Relaxed structures: R-3m RbHoS2(0001) on R-3c Al2O3(0001)

4 cells of RbHoS2(0001) on 3 of Al2O3(0001), with [11-20] along [10-10]; the film is strained by +2.2% and +2.2% in the plane and −1.5% along its normal. The learned potential PET-MAD placed the film on the substrate, for up to three pairs of terminations. DFT then relaxed up to 6 Å on each side of the interface, with the rest of the substrate held and the rest of the film rigid, and the same atoms of each slab alone.

The interface (48 Al, 12 Ho, 72 O, 12 Rb and 24 S atoms), relaxed in r2SCAN+rVV10:
168
Lattice="0 8.2256 0 -7.1236 -4.1128 0 0 0 53.76" pbc="T T F"
Al -2.374 -1.37 7.112
Al -4.748 2.742 7.112
Al 0.001 2.742 7.112
O -6.32 -2.845 7.305
O -4.053 -1.332 7.304
O -6.249 0.062 7.304
O -1.5 0.062 7.304
O -3.945 1.268 7.305
O -6.427 2.781 7.304
O -1.678 2.781 7.304
O -3.874 4.175 7.304
O -1.571 5.381 7.305
Al -2.374 1.37 8.187
Al -4.749 5.483 8.187
Al 0 5.483 8.187
Al -4.749 0 8.451
Al 0 0 8.451
Al -2.374 4.112 8.451
O -5.489 -1.463 9.451
O -3.112 0.089 9.451
O -5.646 1.371 9.452
O -0.896 1.371 9.452
O -3.115 2.649 9.451
O -5.486 4.202 9.451
O -0.737 4.202 9.451
O -3.271 5.484 9.452
O -0.74 6.762 9.451
Al -4.749 2.741 10.326
Al 0 2.741 10.326
Al -2.374 6.854 10.326
Al -4.749 -2.742 10.783
Al -2.375 1.371 10.783
Al 0 5.484 10.783
O -6.396 -2.631 11.629
O -3.829 -1.371 11.629
O -6.396 -0.111 11.629
O -1.647 -0.111 11.629
O -4.022 1.482 11.629
O -6.203 2.742 11.629
O -1.454 2.742 11.629
O -4.022 4.001 11.629
O -1.647 5.595 11.629
Al -4.749 0 12.466
Al 0 0 12.466
Al -2.374 4.113 12.466
Al -2.374 -1.371 12.949
Al -4.749 2.742 12.949
Al 0 2.742 12.949
O -5.476 -1.259 13.787
O -3.295 0 13.787
O -5.476 1.26 13.787
O -0.727 1.259 13.787
O -3.102 2.853 13.787
O -5.669 4.113 13.787
O -0.92 4.113 13.787
O -3.102 5.372 13.787
O -0.727 6.966 13.787
Al -4.749 -2.742 14.625
Al -2.374 1.371 14.625
Al 0 5.484 14.625
Al -4.749 0 15.108
Al 0 0 15.108
Al -2.374 4.113 15.108
O -6.203 -2.742 15.946
O -4.022 -1.482 15.946
O -6.396 0.111 15.946
O -1.647 0.111 15.946
O -3.829 1.371 15.946
O -6.396 2.63 15.946
O -1.647 2.631 15.946
O -4.022 4.224 15.946
O -1.454 5.484 15.946
Al -2.374 -1.371 16.784
Al -4.749 2.742 16.784
Al 0 2.742 16.784
Al -4.749 -2.742 17.267
Al -2.374 1.371 17.267
Al 0 5.484 17.267
O -5.669 -1.371 18.105
O -3.102 -0.111 18.105
O -5.476 1.482 18.105
O -0.727 1.482 18.105
O -3.295 2.742 18.105
O -5.476 4.001 18.105
O -0.727 4.001 18.105
O -3.102 5.595 18.105
O -0.92 6.855 18.105
Al -4.763 0.028 18.977
Al -7.093 4.115 18.976
Al -2.392 4.084 18.962
Al -2.373 6.854 19.286
Al -4.754 2.743 19.437
Al -7.117 -1.371 19.461
O -6.388 -2.866 20.273
O -3.921 -1.304 20.337
O -1.535 -0.054 20.334
O -6.194 0.011 20.277
O -4.012 1.284 20.284
O -6.389 2.837 20.294
O -1.661 2.855 20.27
O -3.847 4.104 20.288
O -1.652 5.476 20.339
Al -2.373 1.41 21.32
Al -4.782 -2.76 21.358
Al -7.096 1.362 21.354
Al -7.115 -4.084 21.609
Al -4.788 0 21.61
Al -2.353 4.077 21.578
Al -2.391 -1.375 21.8
O -5.486 -1.415 22.434
O -3.163 0.083 22.352
O -0.827 1.396 22.418
O -0.756 4.145 22.417
O -3.229 5.436 22.368
O -0.753 6.823 22.411
O -5.621 1.323 22.492
O -3.082 2.707 22.511
O -5.558 4.202 22.491
Al -4.758 2.746 22.757
Al -7.069 -1.363 23.164
Rb -1.994 0.474 24.64
Rb -1.88 5.181 24.643
S -0.114 2.791 25.668
S -4.162 0.834 26.665
S -4.122 4.896 26.65
S -0.578 6.968 26.709
Ho -6.492 -3.282 27.804
Ho -6.491 0.807 27.872
Ho -2.99 -1.252 28.041
Ho -3.17 2.861 28.062
S -1.734 0.883 29.341
S -5.423 -1.258 29.36
S -5.418 2.866 29.406
S -1.744 4.842 29.359
Rb -4.181 0.803 31.684
Rb -0.619 2.859 31.684
Rb -4.181 4.916 31.684
Rb -0.619 6.972 31.684
S -6.556 -3.31 33.999
S -2.994 -1.254 33.999
S -6.556 0.803 33.999
S -2.994 2.859 33.999
Ho -5.367 -1.254 35.428
Ho -1.806 0.803 35.428
Ho -5.367 2.859 35.428
Ho -1.806 4.916 35.428
S -4.181 0.802 36.857
S -0.619 2.858 36.857
S -4.181 4.915 36.857
S -0.619 6.971 36.857
Rb -6.555 -3.31 39.172
Rb -2.993 -1.254 39.172
Rb -6.555 0.803 39.172
Rb -2.993 2.859 39.172
S -5.352 -1.254 41.468
S -1.827 0.802 41.466
S -5.352 2.859 41.468
S -1.827 4.915 41.466
Ho -4.206 0.797 42.948
Ho -0.601 2.856 42.901
Ho -4.206 4.91 42.948
Ho -0.601 6.969 42.901
S -6.566 -3.311 44.352
S -2.981 -1.256 44.38
S -6.566 0.802 44.352
S -2.981 2.857 44.38
Rb -1.785 0.799 46.406
Rb -1.785 4.911 46.406

The strained slab of R-3m RbHoS2(0001) alone (12 Ho, 12 Rb and 24 S atoms), relaxed in r2SCAN+rVV10:
48
Lattice="0 8.2256 0 -7.1236 -4.1128 0 0 0 35.84" pbc="T T F"
Rb -1.861 0.76 7.005
Rb -1.861 4.87 7.005
S -4.201 0.761 9.007
S -0.658 2.816 8.977
S -4.201 4.873 9.006
S -0.658 6.929 8.976
Ho -6.556 -3.354 10.398
Ho -3.048 -1.298 10.445
Ho -6.556 0.759 10.398
Ho -3.048 2.815 10.446
S -5.415 -1.298 11.852
S -1.818 0.759 11.853
S -5.415 2.815 11.852
S -1.818 4.872 11.854
Rb -4.208 0.76 14.176
Rb -0.646 2.816 14.176
Rb -4.208 4.873 14.176
Rb -0.646 6.929 14.176
S -6.583 -3.353 16.491
S -3.021 -1.296 16.491
S -6.583 0.76 16.491
S -3.021 2.816 16.491
Ho -5.395 -1.296 17.92
Ho -1.833 0.76 17.92
Ho -5.395 2.816 17.92
Ho -1.833 4.873 17.92
S -4.208 0.759 19.348
S -0.646 2.816 19.348
S -4.208 4.872 19.348
S -0.646 6.928 19.348
Rb -6.582 -3.353 21.664
Rb -3.021 -1.296 21.664
Rb -6.582 0.76 21.664
Rb -3.021 2.816 21.664
S -5.379 -1.296 23.959
S -1.854 0.76 23.958
S -5.379 2.816 23.959
S -1.854 4.872 23.958
Ho -4.233 0.754 25.44
Ho -0.628 2.813 25.392
Ho -4.233 4.867 25.44
Ho -0.628 6.926 25.392
S -6.593 -3.354 26.843
S -6.593 0.759 26.843
S -3.008 -1.298 26.872
S -3.008 2.814 26.872
Rb -1.812 0.756 28.898
Rb -1.812 4.869 28.898
